Relaxed structures: NaHg2GaS4

The Na and Hg atoms of NaHg2GaS4 were arranged in different patterns on the sites that they share. All patterns used one cell of 16 atoms with 6 of these sites, and the atoms and the lattice relaxed.

NaHg2GaS4 (Fmm2), relaxed in PBEsol (VASP):
{"group": "Fmm2", "cell": {"a": 8.595, "b": 8.598, "c": 10.44}, "sites": [["Ga", "4a", 0, 0, 0.5], ["Hg", "8b", 0.25, 0.25, 0.25], ["Na", "4a", 0, 0, 0], ["S", "8c", 0, 0.2211, 0.3806], ["S", "8d", 0.2211, 0, 0.6194]]}

NaHg2GaS4 (C2), relaxed in PBEsol (VASP):
{"group": "C2", "cell": {"a": 8.064, "b": 11.923, "c": 5.702, "beta": 134.98}, "sites": [["Ga", "2a", 0, 0.4998, 0], ["Hg", "2a", 0, 0.0003, 0], ["Hg", "2b", 0, 0.75, 0.5], ["Na", "2b", 0, 0.2499, 0.5], ["S", "4c", 0.221, 0.6127, 0.9838], ["S", "4c", 0.2374, 0.3873, 0.4588]]}
